Relaxed surfaces of PVO5 (P4/n)

Miller indices refer to the conventional cell with roughly a = 6.2 Å, c = 4.1 Å. A slab's termination, or an adsorbate's site, needn't be the most stable one. Unless it was free, the lattice is the bulk crystal's, which may come from another functional.

A (001) slab (30 O, 6 P and 6 V atoms), relaxed in r2SCAN+rVV10:
42
Lattice="6.1597 0 0 0 6.1597 0 0 0 24.9849" pbc="T T F"
O 1.54 1.54 7.233
O 4.695 0.295 7.365
O 4.545 2.785 7.365
O 0.295 4.545 7.365
O 2.785 4.695 7.365
V 4.62 4.62 7.803
P 4.62 1.54 8.272
P 1.54 4.62 8.272
V 1.54 1.54 8.787
O 3.385 1.462 9.175
O 5.855 1.618 9.175
O 1.618 3.385 9.175
O 1.462 5.855 9.175
O 4.62 4.62 9.366
O 1.54 1.54 11.43
O 4.728 0.299 11.593
O 4.511 2.781 11.593
O 0.299 4.511 11.593
O 2.781 4.728 11.593
V 4.62 4.62 11.987
P 4.62 1.54 12.492
P 1.54 4.62 12.492
V 1.54 1.54 12.998
O 3.379 1.432 13.391
O 5.861 1.648 13.391
O 1.648 3.379 13.391
O 1.432 5.861 13.391
O 4.62 4.62 13.554
O 1.54 1.54 15.619
O 4.698 0.305 15.81
O 4.541 2.775 15.81
O 0.305 4.541 15.81
O 2.775 4.698 15.81
V 4.62 4.62 16.198
P 4.62 1.54 16.713
P 1.54 4.62 16.713
V 1.54 1.54 17.182
O 3.375 1.465 17.62
O 5.865 1.615 17.62
O 1.615 3.375 17.62
O 1.465 5.865 17.62
O 4.62 4.62 17.752
